Relaxed structures from a DFT study of interstitial Cl in In3AlAs4 (P-43m)

They can include metastable forms and reference structures, such as a clean host or a free molecule. Learned potentials proposed many of the starting structures, and made any amorphous part.

A periodic cell (Al6As24ClIn18, charge -1), relaxed in r2SCAN+rVV10:
49
Lattice="-5.9727 -5.9727 5.9727 -5.9727 5.9727 5.9727 -5.9727 0 -11.9455" pbc="T T T"
As -7.395 1.419 -7.444
In -8.998 -2.965 -6.052
Al -6.003 0.026 -5.954
In -8.97 2.906 -5.995
As -4.511 1.417 -4.565
As -10.599 -4.545 -4.55
As -7.42 -1.359 -4.532
As -10.52 1.403 -4.542
In -11.942 -2.958 -2.982
In -2.973 -0.011 -3.018
In -5.942 2.91 -2.981
In -11.94 3.001 -3.046
In -8.977 -0.005 -2.949
As -13.409 1.442 -1.603
As -16.468 -1.41 -1.407
As -10.578 -1.378 -1.375
As -4.514 -1.371 -1.39
As -7.379 1.406 -1.415
As -10.567 4.497 -1.371
In -8.971 -2.961 -0.017
Al -5.967 0.016 0.041
In -8.89 2.992 -0.002
Al -12.05 0.097 0.11
As -7.383 -1.446 1.429
As -1.435 -1.422 1.397
Cl -13.388 1.436 1.44
As -4.536 1.457 1.442
As -7.36 4.534 1.449
As -13.399 -1.612 1.454
As -10.341 1.442 1.468
In -5.96 -2.993 2.969
In -14.976 -0.09 3.015
In -8.884 -0.019 3.015
In -2.976 0.001 2.958
In -11.869 3.014 3.016
In -5.944 2.999 3.027
As -7.414 -4.534 4.5
As -10.532 -1.416 4.525
As -4.582 -1.377 4.502
As -13.377 1.427 4.609
As -7.386 1.445 4.571
In -8.98 -2.99 5.927
Al -6.012 -5.943 5.958
Al -11.955 0.017 5.996
Al -5.989 0.004 5.989
In -8.962 2.99 5.97
As -7.413 -1.464 7.36
As -10.512 1.43 7.385
In -8.969 -0.031 8.884

A periodic cell (Al6As24ClIn18, charge +1), relaxed in r2SCAN+rVV10:
49
Lattice="-5.9727 -5.9727 5.9727 -5.9727 5.9727 5.9727 -5.9727 0 -11.9455" pbc="T T T"
As -7.432 1.426 -7.489
As -10.515 -1.47 -7.392
In -8.707 -2.769 -5.995
Al -5.941 0.105 -6.049
In -8.979 2.941 -5.998
Cl -11.54 -4.397 -5.489
As -10.53 1.407 -4.568
As -13.364 -1.459 -4.544
As -7.247 -1.262 -4.505
As -9.9 -3.966 -3.914
In -3.188 -0.09 -3.19
In -8.955 0.039 -3.004
In -11.973 2.925 -3.012
In -5.986 -2.965 -2.949
In -11.964 -2.739 -2.723
As -4.561 -1.434 -1.419
As -13.422 1.407 -1.428
As -7.401 1.443 -1.447
As -10.579 4.496 -1.435
As -10.453 -1.241 -1.273
In -8.894 -2.924 0.014
Al -5.986 0.009 -0.024
In -8.982 2.951 -0.021
Al -11.968 0.101 0.089
As -10.543 -4.439 1.326
As -13.377 -1.464 1.387
As -4.559 1.425 1.386
As -7.435 4.514 1.385
As -7.356 -1.406 1.456
As -10.527 1.48 1.492
In -3.052 -0.021 2.931
In -6.015 2.933 2.93
In -11.94 -2.979 2.991
In -5.993 -3.036 2.997
In -8.976 -0.018 2.974
In -14.864 -0.184 3.071
As -7.638 -4.622 4.305
As -10.516 -1.431 4.544
As -13.393 1.428 4.549
As -7.417 1.4 4.526
As -4.557 4.47 4.472
Al -6.374 5.631 5.586
In -8.957 -3.023 5.943
In -9.014 2.909 5.943
Al -11.966 -0.02 5.963
Al -5.985 -0.02 5.956
As -10.563 1.402 7.393
As -7.485 4.45 7.397
In -8.996 -0.014 8.915

A periodic cell (Al6As24ClIn18, atomic moments summing to 0.6 μB), relaxed in r2SCAN+rVV10:
49
Lattice="-5.9727 -5.9727 5.9727 -5.9727 5.9727 5.9727 -5.9727 0 -11.9455" pbc="T T T"
As -7.441 1.44 -7.519
Al -5.939 0.127 -6.085
In -8.8 -2.808 -5.971
In -8.982 2.953 -6.008
Cl -11.451 -4.54 -5.436
As -7.252 -1.239 -4.568
As -10.536 1.409 -4.573
As -9.58 -3.688 -3.621
In -3.226 -0.089 -3.23
In -6.076 -2.967 -2.952
In -8.97 0.003 -3.014
In -11.991 2.936 -3.025
In -5.997 2.999 -3
In -11.921 -2.805 -2.819
As -7.417 1.431 -1.461
As -10.573 4.524 -1.477
As -4.596 -1.437 -1.448
As -13.422 1.427 -1.406
As -10.509 -1.235 -1.277
In -9 2.959 -0.052
In -8.889 -2.917 -0.04
Al -5.987 0.013 -0.029
Al -11.97 0.121 0.109
As -10.555 -4.414 1.292
As -13.409 -1.43 1.396
As -7.366 -1.404 1.444
As -4.554 1.42 1.377
As -7.445 4.484 1.393
As -10.539 1.51 1.506
In -3.052 -0.041 2.922
In -6.029 2.9 2.929
In -6.023 -3.056 2.996
In -8.999 -0.026 2.966
In -14.854 -0.076 3.084
As -7.676 -4.655 4.261
As -10.512 -1.463 4.55
As -4.57 -1.472 4.538
As -7.44 1.384 4.527
As -4.585 4.446 4.456
As -13.296 1.371 4.659
Al -6.375 5.676 5.579
In -8.926 -3.052 5.922
In -9.049 2.909 5.921
Al -11.896 -0.064 6.045
Al -5.993 -0.02 5.955
As -7.392 -1.466 7.39
As -10.518 1.389 7.443
As -7.506 4.437 7.36
In -8.962 -0.04 8.96

A periodic cell (Al6As24ClIn18, atomic moments summing to 0.5 μB), relaxed in r2SCAN+rVV10:
49
Lattice="-5.9727 -5.9727 5.9727 -5.9727 5.9727 5.9727 -5.9727 0 -11.9455" pbc="T T T"
As -8.329 2.316 -8.322
As -10.464 -1.44 -7.401
Cl -6.242 1.067 -7.074
In -8.916 -3.044 -5.977
In -9.063 3.119 -5.97
Al -11.978 -5.861 -5.897
Al -5.533 -0.371 -5.637
As -10.477 1.417 -4.585
As -10.489 -4.524 -4.468
As -7.357 -1.528 -4.499
As -13.313 4.542 -4.493
As -4.355 1.336 -4.337
In -11.967 -2.756 -3.214
In -8.966 -0.056 -3.022
In -11.881 2.948 -2.956
In -5.941 2.937 -2.999
In -2.813 -0.07 -2.82
As -7.359 1.321 -1.513
As -10.523 -1.475 -1.442
As -4.471 -1.518 -1.408
As -13.342 1.391 -1.441
As -10.301 4.311 -1.374
Al -6.001 -0.109 -0.093
In -8.99 -3.075 0.006
Al -11.915 -0.025 -0.01
In -8.776 2.808 0.06
As -4.655 1.383 1.278
As -13.34 -1.464 1.418
As -7.417 -1.482 1.396
As -10.477 1.371 1.434
As -7.352 4.542 1.424
In -3.096 -0.04 2.849
In -5.871 3.032 2.936
In -5.947 -2.976 2.973
In -14.91 -0.058 3.029
In -8.923 -0.042 2.986
In -11.889 2.905 3.021
As -7.363 1.499 4.428
As -10.541 -1.418 4.52
As -7.369 -4.451 4.62
As -13.367 1.401 4.551
Al -5.934 0.11 5.824
In -9.013 -2.952 5.977
Al -11.93 0.01 5.973
In -8.874 2.942 6.013
As -7.429 -1.221 7.196
As -10.498 1.432 7.405
In -8.963 -0.008 8.962
As -10.627 -1.274 10.551

A periodic cell (Al6As24ClIn18, charge -1), relaxed in r2SCAN+rVV10:
49
Lattice="-5.9727 -5.9727 5.9727 -5.9727 5.9727 5.9727 -5.9727 0 -11.9455" pbc="T T T"
In -8.935 -0.013 -8.953
As -7.378 1.497 -7.477
Al -5.89 0.12 -6.084
In -8.939 2.979 -5.968
In -8.994 -2.951 -5.913
As -10.665 -4.694 -4.7
As -7.275 -1.261 -4.694
As -13.351 -1.41 -4.548
As -10.51 1.431 -4.543
Cl -8.941 -3.011 -3.009
In -11.854 -2.948 -3.026
In -6.063 -2.948 -2.959
In -8.948 -0.039 -2.996
In -3.036 -0.015 -3.042
In -11.942 2.987 -2.985
In -5.973 2.987 -2.984
In -14.886 -0.014 -2.931
As -10.488 4.561 -1.465
As -4.571 -1.413 -1.425
As -7.406 1.431 -1.429
As -13.4 1.489 -1.39
As -10.62 -1.277 -1.301
In -8.913 -2.951 -0.057
Al -5.962 0.03 0.01
In -8.98 2.978 -0.007
Al -12.015 0.1 0.098
As -10.483 -4.475 1.391
As -7.381 -1.406 1.433
As -4.505 1.419 1.43
As -13.396 -1.416 1.461
As -10.541 1.488 1.496
As -7.407 4.47 1.473
In -5.971 -2.987 2.99
In -8.984 -0.013 2.981
In -14.931 0.063 2.982
In -5.971 2.913 2.989
As -7.434 -4.585 4.478
As -4.56 -1.405 4.548
As -7.44 1.418 4.545
As -4.542 4.478 4.507
As -10.47 -1.487 4.565
As -13.231 1.28 4.701
Al -6.074 5.847 5.867
In -8.897 -3.02 5.98
Al -5.985 0.031 5.967
In -9.027 2.949 5.963
Al -11.858 -0.124 6.089
As -7.456 4.476 7.385
As -10.489 1.388 7.47

A periodic cell (Al12As48ClIn36, charge -1), relaxed in r2SCAN+rVV10:
97
Lattice="5.9727 11.9455 5.9727 5.9727 5.9727 -11.9455 -5.9727 11.9455 -5.9727" pbc="T T T"
As 1.346 19.326 -16.498
In 2.944 17.833 -14.895
As 4.535 25.323 -13.358
As 4.525 13.356 -13.348
As 1.36 16.468 -13.309
As 4.553 19.325 -13.296
In 2.993 8.964 -11.938
Al 5.935 11.951 -11.908
In 2.983 14.93 -11.94
Al -0.046 17.939 -11.926
Al 5.968 17.907 -11.912
In 2.985 20.877 -11.926
Al 5.943 23.892 -11.915
As 4.517 10.525 -10.485
As 1.445 13.357 -10.53
As -1.453 16.503 -10.519
As 4.541 16.471 -10.501
As 1.419 19.327 -10.503
As 4.521 22.457 -10.5
As 7.358 25.305 -10.488
In 5.949 8.944 -8.964
In 0.012 14.943 -9.023
In 5.978 14.921 -8.961
In -0.002 20.889 -8.964
In 5.969 20.898 -8.963
In 8.948 23.89 -8.952
In 2.982 5.981 -8.949
In 0.017 8.992 -8.926
In 2.947 11.931 -8.919
In 2.968 17.886 -8.949
In 2.968 23.885 -8.944
In 5.942 26.875 -8.935
As -1.462 13.395 -7.57
As 4.513 7.424 -7.384
As 7.416 10.493 -7.413
As 4.573 13.349 -7.42
As 1.418 16.465 -7.386
As 7.397 16.487 -7.396
As 4.544 19.326 -7.416
As 10.501 19.341 -7.405
As 1.415 22.448 -7.392
As 7.395 22.452 -7.399
As 4.524 25.306 -7.383
As 1.357 10.584 -7.328
In 2.945 8.992 -5.981
Al 5.985 11.914 -5.986
In 3.062 14.938 -5.992
In 8.94 14.921 -5.96
In -3.024 14.956 -6.046
Al -0.001 17.944 -5.972
Al 5.993 17.938 -5.968
Al 11.907 17.907 -5.965
In 2.998 20.888 -5.987
Al 5.972 23.882 -5.969
Al -0.12 12.052 -5.855
As 1.445 7.38 -4.553
As 4.564 10.49 -4.555
As 4.576 16.509 -4.551
As -1.415 16.56 -4.556
As 4.55 22.435 -4.564
As -1.465 10.335 -4.512
Cl -1.451 13.386 -4.521
As 1.599 13.399 -4.518
As 7.384 13.355 -4.542
As 10.489 16.475 -4.534
As 1.437 19.358 -4.544
As 7.403 19.369 -4.528
In 2.979 5.972 -2.974
In 0.011 8.885 -2.965
In 3.049 11.924 -2.971
In 5.967 14.925 -2.986
In 0.075 14.958 -2.951
In 2.994 17.917 -3.001
In 0.007 20.903 -2.967
In 2.963 23.867 -3.047
As 4.555 19.328 -1.45
As 1.363 4.593 -1.438
As 4.538 7.41 -1.433
As 1.418 10.519 -1.441
As 4.557 13.374 -1.404
As 1.452 16.543 -1.377
As 7.396 16.482 -1.428
As 1.434 22.462 -1.415
In 2.97 8.961 -0.013
Al 5.963 11.932 0.01
In 2.986 14.933 0.011
In 8.945 14.927 0.012
Al 5.972 17.912 0
In 2.958 20.825 -0.01
As 1.425 7.404 1.427
As 4.539 10.498 1.432
As 1.437 13.366 1.438
As 7.367 13.373 1.42
As 4.539 16.496 1.431
In 2.995 5.983 2.979
In 2.987 11.937 2.986
In 5.955 14.933 2.991

A periodic cell (Al12As48ClIn36, charge +1), relaxed in r2SCAN+rVV10:
97
Lattice="5.9727 11.9455 5.9727 5.9727 5.9727 -11.9455 -5.9727 11.9455 -5.9727" pbc="T T T"
As 2.058 19.94 -15.855
In 3.091 17.772 -14.824
As 1.394 16.46 -13.364
Al 0.018 11.966 -11.935
In 2.989 14.918 -11.939
Al 0.004 17.938 -11.938
In 2.999 20.947 -11.896
Cl 6.411 7.553 -11.457
As 7.324 19.407 -10.592
As 4.571 10.477 -10.506
As 1.442 13.376 -10.501
As -1.418 16.498 -10.517
As 4.534 16.509 -10.542
As 1.423 19.373 -10.521
As 4.564 22.496 -10.487
In 2.976 6.017 -8.987
In 2.989 11.924 -8.964
In -3.008 11.992 -8.973
In 0.007 14.938 -8.961
In 5.925 14.923 -8.974
In 2.988 17.94 -8.978
In 5.969 26.846 -8.977
In -0.003 8.975 -8.949
In 5.983 20.931 -8.932
In 2.981 23.913 -8.947
In 5.974 9.217 -8.668
As 10.292 19.285 -7.624
As 4.56 7.414 -7.411
As 1.427 10.52 -7.39
As -1.435 13.385 -7.387
As 4.514 13.379 -7.4
As 1.431 16.516 -7.422
As 7.356 16.468 -7.42
As 4.541 19.365 -7.41
As 1.427 22.474 -7.406
As 7.422 22.476 -7.374
As 4.546 25.326 -7.39
As 7.475 10.728 -7.223
In 2.997 3.007 -5.976
Al 0.007 5.994 -5.955
In 2.986 8.961 -5.964
Al 0.009 11.963 -5.968
In 8.89 14.897 -5.98
In 2.976 14.962 -5.986
In -2.706 15.175 -5.971
Al 5.953 17.92 -5.99
Al 0.091 18.026 -6.01
In 8.959 20.866 -5.979
In 3.04 20.976 -5.983
Al 5.937 12.055 -5.875
As -1.42 10.49 -4.576
As 1.427 13.398 -4.552
As 1.507 19.408 -4.575
As 7.369 19.355 -4.555
As 1.44 7.404 -4.529
As 4.525 10.542 -4.54
As 7.368 13.435 -4.458
As 10.449 16.433 -4.541
As 4.538 16.503 -4.548
As -1.254 16.689 -4.478
As 4.567 22.512 -4.519
In -0.006 20.878 -3.052
In 2.975 5.949 -2.981
In -2.97 5.97 -2.971
In 0.005 8.947 -2.982
In 5.962 8.988 -2.997
In 2.971 11.968 -2.984
In 0.05 14.97 -2.977
In 2.994 17.939 -2.995
In 5.96 15.008 -2.931
As 4.544 7.405 -1.461
As 1.437 22.414 -1.493
As 1.435 4.498 -1.399
As -1.415 7.392 -1.413
As 1.406 10.537 -1.44
As -1.427 13.439 -1.427
As 4.537 13.393 -1.43
As 1.457 16.521 -1.41
As 7.427 16.544 -1.406
As -1.41 19.39 -1.412
As 4.551 19.351 -1.428
Al 0.015 5.957 0.016
In 2.973 8.951 -0.048
Al 5.959 11.949 -0.019
Al -0.029 11.967 -0.03
In 3.011 14.957 0.009
Al 0.001 17.927 0
In 2.97 20.875 -0.003
As 1.419 7.42 1.418
As 4.525 10.499 1.383
As 7.393 13.384 1.396
As 4.569 16.5 1.448
As 1.437 19.329 1.436
In 2.801 11.862 2.803
In 3 6.056 2.993
In 5.964 14.89 2.986
Al 5.594 11.622 5.595

A periodic cell (Al12As48ClIn36, atomic moments summing to 0.6 μB), relaxed in r2SCAN+rVV10:
97
Lattice="5.9727 11.9455 5.9727 5.9727 5.9727 -11.9455 -5.9727 11.9455 -5.9727" pbc="T T T"
In 0.012 14.952 -14.949
As 1.427 16.52 -13.382
Al 0.043 12.003 -11.924
In -2.963 14.97 -11.934
In 3 14.967 -11.947
Al 0.024 17.959 -11.934
In 3.027 20.964 -11.935
Cl 6.519 7.428 -11.358
As 4.585 10.493 -10.505
As 1.465 13.418 -10.492
As -1.402 16.519 -10.508
As 4.566 16.511 -10.514
As 1.455 19.396 -10.527
As 4.574 22.519 -10.486
In 3.009 6.027 -8.981
In 3.006 11.938 -8.966
In 5.942 14.909 -8.956
In 3.019 17.964 -8.977
In 0.017 8.996 -8.941
In -3.002 12.001 -8.945
In 0.012 14.957 -8.938
In 6.001 20.967 -8.924
In 3.003 23.942 -8.941
In 6.03 9.19 -8.73
As 4.587 7.439 -7.414
As 1.442 10.546 -7.379
As -1.434 13.41 -7.366
As 4.518 13.388 -7.378
As 1.466 16.535 -7.421
As 7.365 16.477 -7.417
As 4.567 19.39 -7.401
As 1.446 22.498 -7.402
As 7.442 22.503 -7.358
As 4.571 25.36 -7.384
As 7.442 10.752 -7.194
In -2.997 8.983 -5.961
In 3.013 8.982 -5.967
Al 0.018 11.987 -5.953
In 8.896 14.899 -5.98
In 2.986 14.977 -5.965
Al 5.975 17.938 -5.979
Al 0.14 18.055 -6.012
In 8.992 20.874 -5.981
In 3.073 21.013 -5.976
Al 0.026 6.031 -5.935
In -2.759 15.155 -5.926
Al 5.942 12.082 -5.84
As 10.446 16.438 -4.559
As 1.544 19.439 -4.576
As 1.458 7.445 -4.514
As -1.429 10.55 -4.549
As 4.532 10.56 -4.517
As 1.427 13.425 -4.526
As 4.552 16.528 -4.532
As -1.218 16.719 -4.518
As 7.393 19.373 -4.545
As 4.593 22.548 -4.506
As 7.375 13.464 -4.433
As -3.589 14.296 -3.596
In 0.003 20.878 -3.052
In -2.956 5.999 -2.962
In 2.982 5.964 -2.972
In 0.007 8.995 -2.977
In 5.988 9.002 -2.997
In 2.979 11.991 -2.965
In 0.016 14.991 -2.956
In -2.955 17.954 -2.966
In 3.011 17.972 -2.976
In -2.86 11.943 -2.864
In 5.977 15.042 -2.907
As 4.575 7.414 -1.463
As 1.421 22.42 -1.497
As 1.441 4.517 -1.394
As -1.401 7.426 -1.406
As 1.443 10.539 -1.415
As 4.552 13.417 -1.414
As 1.465 16.545 -1.409
As 7.445 16.577 -1.386
As -1.406 19.389 -1.415
As 4.565 19.39 -1.405
As -1.314 13.408 -1.321
Al 0.023 5.976 0.019
In 2.999 8.936 -0.038
Al 0.055 11.96 0.046
Al 5.973 11.964 -0.006
In 3.027 14.992 0.019
Al 0.02 17.956 0.012
As 1.444 7.408 1.437
As 4.537 10.505 1.385
As 7.406 13.401 1.413
As 1.398 13.466 1.392
As 1.453 19.363 1.449
As 4.591 16.528 1.461
In 2.825 11.876 2.817
In 5.966 14.899 3.011
As 4.318 13.319 4.314
Al 5.618 11.698 5.618

A periodic cell (Al6As24ClIn18, charge +1), relaxed in r2SCAN+rVV10:
49
Lattice="-5.9727 -5.9727 5.9727 -5.9727 5.9727 5.9727 -5.9727 0 -11.9455" pbc="T T T"
As -7.411 1.441 -7.454
As -10.475 -1.383 -7.381
In -8.956 -2.988 -5.963
Al -6.021 0.016 -6.018
In -8.964 2.983 -6.04
As -10.729 -4.518 -4.754
As -10.519 1.461 -4.567
As -4.559 1.462 -4.633
As -7.379 -1.434 -4.532
In -2.964 0.105 -3.101
In -11.93 -2.964 -2.976
In -8.984 -0.003 -3.03
In -12.003 2.949 -3.003
In -5.988 2.956 -3.011
In -5.78 -2.826 -2.945
Cl -8.536 -4.148 -2.448
As -13.463 1.421 -1.475
As -7.427 1.424 -1.474
As -10.507 -1.394 -1.405
As -4.424 -1.237 -1.42
As -10.576 4.492 -1.422
As -6.752 -4.15 -0.757
Al -0.142 -0.015 -0.156
Al -12 0.038 -0.048
Al -5.96 0.089 -0.014
In -8.99 2.926 -0.029
In -8.933 -2.787 0.208
As -13.367 -1.447 1.386
As -1.437 -1.403 1.427
As -10.584 1.44 1.438
As -4.528 1.481 1.421
As -7.361 -1.218 1.542
As -7.466 4.442 1.46
In -15.387 -0.343 2.547
In -5.946 -2.878 2.993
In -3 0.026 2.953
In -5.989 2.941 3.01
In -9.006 0.112 3.051
As -7.42 -4.475 4.419
As -10.471 -1.503 4.493
As -7.426 1.466 4.603
In -8.908 -2.999 5.965
Al -11.903 -0.286 6.027
Al -5.976 0.018 5.973
In -8.963 3.062 5.967
As -10.62 1.501 7.306
As -7.397 -1.41 7.397
In -9.028 0 8.88
As -10.551 -1.419 10.469

A periodic cell (Al6As24ClIn18, charge +1), relaxed in r2SCAN+rVV10:
49
Lattice="-5.9727 -5.9727 5.9727 -5.9727 5.9727 5.9727 -5.9727 0 -11.9455" pbc="T T T"
In -8.928 -0.01 -8.948
As -10.491 -1.38 -7.354
As -7.403 1.468 -7.416
In -8.95 -2.98 -5.957
Al -6.011 0.009 -5.976
In -8.875 3.11 -6.022
Al -11.741 0.226 -5.911
As -10.582 -4.493 -4.558
As -7.401 -1.439 -4.539
As -4.613 1.438 -4.545
As -10.339 1.615 -4.499
As -12.943 -0.901 -4.03
In -3.091 -0.161 -3.153
In -5.996 -2.986 -2.958
In -8.923 0.005 -2.993
In -11.938 3.026 -2.979
In -11.768 -2.956 -2.788
As -4.577 -1.438 -1.407
As -13.358 1.448 -1.432
As -7.378 1.419 -1.442
As -10.531 4.568 -1.416
As -10.382 -1.36 -1.292
In -8.991 2.932 -0.061
Al -6.052 -0.064 0.034
Al -0.087 0.016 0.005
Al -11.901 0.066 0.033
In -8.932 -3.045 0.07
As -1.453 -1.439 1.433
As -13.381 -1.316 1.405
As -7.422 4.458 1.351
As -7.432 -1.475 1.483
As -4.674 1.322 1.531
As -10.491 1.461 1.488
In -12.042 -2.938 2.924
In -15 0.029 2.966
In -8.943 -0.017 3.015
In -6.045 3.004 3.017
In -5.987 -2.955 3.058
As -7.475 -4.736 4.343
As -10.603 -1.41 4.497
As -13.41 1.414 4.534
As -7.403 1.414 4.602
As -4.607 4.558 4.564
In -9.509 -3.521 5.516
Al -12.004 -0.007 5.98
In -8.979 2.986 5.979
Cl -7.364 -2.353 6.209
As -10.589 1.471 7.387
In -9.129 0.109 9.027

A periodic cell (Al6As24ClIn18, charge +1), relaxed in r2SCAN+rVV10:
49
Lattice="-5.9727 -5.9727 5.9727 -5.9727 5.9727 5.9727 -5.9727 0 -11.9455" pbc="T T T"
In -8.909 -0.117 -8.86
As -7.425 1.349 -7.34
In -9.015 -3.173 -6.111
In -8.931 2.988 -6.004
Al -11.951 5.949 -5.954
Al -5.981 -0.022 -5.931
As -7.438 -1.628 -4.717
As -10.617 1.497 -4.657
As -10.535 -4.589 -4.524
As -4.525 1.409 -4.519
As -13.374 4.509 -4.538
In -9.502 -0.506 -3.545
In -12.064 -3.112 -2.995
In -6.001 -2.987 -2.963
In -11.971 2.977 -2.958
In -2.967 -0.007 -2.944
Cl -7.561 0.03 -1.984
As -13.385 1.329 -1.533
As -10.647 -1.553 -1.449
As -16.474 -1.416 -1.414
As -4.533 -1.426 -1.403
As -10.533 4.545 -1.425
As -6.94 1.932 -0.938
In -8.954 -2.99 -0.03
Al -11.981 -0.015 -0.041
In -9.071 3.063 0.125
Al -5.754 0.036 0.21
As -13.383 -1.431 1.429
As -7.387 -1.413 1.402
As -10.565 1.394 1.434
As -7.371 4.564 1.461
As -4.365 1.451 1.608
In -11.802 -2.853 2.928
In -8.921 0.024 2.948
In -6.011 -3.003 2.97
In -14.934 -0.015 2.997
In -5.935 3.002 3.012
As -13.382 1.409 4.543
As -7.42 1.459 4.497
As -7.388 -4.562 4.554
As -4.59 -1.485 4.556
As -10.434 -1.361 4.567
Al -6.039 0.006 5.902
In -8.935 -3.01 5.965
Al -11.938 0.013 5.973
In -8.958 2.969 5.971
As -7.386 -1.459 7.375
As -10.527 1.438 7.397
In -8.993 -0.064 8.878

A periodic cell (Al12As48ClIn36, atomic moments summing to 0.5 μB), relaxed in r2SCAN+rVV10:
97
Lattice="5.9727 11.9455 5.9727 5.9727 5.9727 -11.9455 -5.9727 11.9455 -5.9727" pbc="T T T"
In 2.953 11.993 -14.931
In -0.013 14.973 -14.935
As 4.454 13.452 -13.355
As 1.451 16.522 -13.409
As 4.545 25.344 -13.369
As 4.555 19.36 -13.331
Al 0.051 18.032 -12.082
In 2.973 8.995 -11.958
Al 5.97 6.007 -11.945
Al -0.013 11.995 -11.925
Al 5.849 12.069 -11.91
In 2.933 14.978 -11.902
Al 5.974 17.915 -11.91
In 2.996 20.934 -11.921
Al 5.968 23.914 -11.941
As -1.49 16.739 -10.736
As 4.475 10.591 -10.514
As 1.382 13.415 -10.463
As 7.38 13.379 -10.482
As 4.53 16.505 -10.48
As 1.444 19.355 -10.524
As 7.392 19.375 -10.506
As 4.537 22.508 -10.499
As 7.38 25.37 -10.533
In -0.062 15.209 -9.199
In 5.999 9.057 -9.035
In 8.964 17.956 -8.951
In 0.005 8.981 -8.916
In 2.939 11.966 -8.88
In 5.97 14.95 -8.925
In 2.973 17.93 -8.922
In 0.035 20.885 -8.937
In 5.962 20.935 -8.948
In 2.981 23.934 -8.933
As -2.383 14.314 -8.305
As 4.615 7.445 -7.541
As 7.414 10.538 -7.395
As 4.545 13.382 -7.371
As 1.391 16.472 -7.406
As 7.4 16.527 -7.395
As 4.536 19.381 -7.389
As 1.438 22.475 -7.391
As 7.38 22.507 -7.398
As 4.541 25.368 -7.382
As 1.597 10.336 -7.335
Cl -0.299 13.06 -7.098
Al -0.015 5.999 -5.97
In -2.976 8.981 -5.986
Al 5.978 11.945 -5.95
In 2.938 14.885 -5.957
In 8.951 14.951 -5.974
In -3.137 15.112 -5.972
Al -0.004 17.92 -5.972
Al 5.954 17.936 -5.973
In 3.137 8.828 -5.921
In 3.002 20.937 -5.934
Al 0.39 11.633 -5.656
As -4.516 13.403 -4.564
As 4.498 16.508 -4.577
As 10.502 16.523 -4.556
As 7.366 19.397 -4.567
As 1.414 7.419 -4.532
As -1.423 10.498 -4.497
As 4.58 10.504 -4.505
As 7.393 13.4 -4.538
As -1.413 16.472 -4.544
As 1.412 19.37 -4.547
As 4.552 22.514 -4.491
As 1.565 13.329 -4.351
In 2.829 23.92 -3.116
In -0.007 3.039 -2.992
In 2.954 5.984 -2.969
In -2.948 11.994 -2.982
In 0.007 14.907 -2.96
In 5.948 14.972 -3.014
In -2.967 17.923 -2.98
In 2.971 17.935 -2.996
In 8.934 17.965 -3.022
In 0 20.929 -2.977
In -0.006 8.948 -2.934
In 3.091 11.9 -2.855
As 7.372 16.546 -1.465
As 1.257 4.723 -1.405
As 4.538 7.399 -1.419
As 1.431 10.508 -1.385
As 4.559 13.434 -1.407
As 1.413 16.519 -1.434
As 4.53 19.358 -1.433
As 1.435 22.505 -1.426
In 2.976 8.935 0.034
Al 5.912 11.936 -0.049
In 2.968 14.965 0.01
In 8.914 14.983 -0.018
As 7.258 13.42 1.302
As 4.524 10.531 1.433
As 4.513 16.54 1.432
As 4.553 13.415 4.549

A periodic cell (Al6As24ClIn18, atomic moments summing to 0.6 μB), relaxed in r2SCAN+rVV10:
49
Lattice="-5.9727 -5.9727 5.9727 -5.9727 5.9727 5.9727 -5.9727 0 -11.9455" pbc="T T T"
As -10.514 -1.465 -7.395
As -7.415 1.364 -7.406
In -9.187 2.749 -6.063
In -8.964 -3.048 -5.982
Al -5.992 -0.026 -5.965
Al -11.941 -0.115 -5.885
As -10.519 -4.587 -4.562
As -7.398 -1.48 -4.551
As -4.563 1.392 -4.542
As -13.349 4.545 -4.534
As -10.578 1.274 -4.444
In -6.027 2.974 -3.054
In -12.001 -3.081 -3.048
In -2.977 -0.015 -2.984
In -11.959 2.946 -2.989
In -8.93 -0.062 -2.942
In -5.941 -2.792 -2.825
As -10.56 -1.55 -1.502
As -13.471 1.374 -1.528
As -7.404 1.426 -1.408
As -10.546 4.54 -1.449
As -4.53 -1.257 -1.254
Al -12.353 -0.41 -0.288
In -8.859 3.117 -0.07
In -8.995 -3.041 -0.018
Al -0.015 0.001 -0.012
Al -6.004 0.09 0.127
As -13.655 -1.718 1.341
As -7.464 -1.429 1.423
Cl -11.453 0.552 1.408
As -7.303 4.692 1.368
As -4.576 1.478 1.526
As -9.584 2.354 2.278
In -14.927 -0.057 2.926
In -5.999 -2.976 2.974
In -2.998 -0.037 2.98
In -6.057 3.039 2.997
In -8.803 0.01 3.142
As -7.417 -4.535 4.536
As -10.55 -1.422 4.472
As -13.377 1.446 4.459
As -4.591 4.537 4.539
As -7.251 1.418 4.708
In -9.052 -3.024 5.929
Al -11.893 0.097 5.904
In -8.92 3.017 5.967
As -7.494 -1.517 7.389
As -10.516 1.498 7.355
In -9.058 -0.035 8.876

A periodic cell (Al6As24ClIn18, net moment 1 μB), relaxed in HSE06:
49
Lattice="-5.9727 -5.9727 5.9727 -5.9727 5.9727 5.9727 -5.9727 0 -11.9455" pbc="T T T"
As -7.447 1.447 -7.51
Al -5.948 0.121 -6.081
In -8.799 -2.809 -5.971
In -8.99 2.959 -6.004
Cl -11.444 -4.555 -5.427
As -7.261 -1.25 -4.563
As -10.531 1.409 -4.567
As -9.592 -3.691 -3.627
In -3.216 -0.076 -3.22
In -6.063 -2.965 -2.955
In -8.966 0.002 -3.01
In -11.985 2.945 -3.031
In -11.924 -2.804 -2.817
As -4.587 -1.439 -1.452
As -7.418 1.437 -1.462
As -10.568 4.526 -1.476
As -13.415 1.434 -1.415
As -10.506 -1.244 -1.285
In -8.895 -2.919 -0.039
Al -5.991 0.006 -0.034
In -9.004 2.959 -0.048
Al -11.969 0.115 0.1
As -10.556 -4.419 1.292
As -13.408 -1.431 1.4
As -7.373 -1.407 1.445
As -4.554 1.411 1.374
As -7.452 4.486 1.396
As -10.539 1.504 1.504
In -3.048 -0.039 2.925
In -6.028 2.898 2.918
In -11.966 -2.973 2.97
In -6.016 -3.05 2.993
In -8.995 -0.023 2.97
In -14.843 -0.073 3.093
As -7.665 -4.642 4.269
As -4.588 4.442 4.446
As -10.513 -1.459 4.546
As -4.567 -1.47 4.54
As -7.439 1.392 4.526
As -13.298 1.383 4.652
Al -6.372 5.677 5.58
In -8.935 -3.05 5.924
In -9.054 2.904 5.927
Al -11.906 -0.06 6.038
Al -5.993 -0.018 5.957
As -7.394 -1.47 7.39
As -10.522 1.382 7.444
As -7.513 4.434 7.358
In -8.96 -0.04 8.96
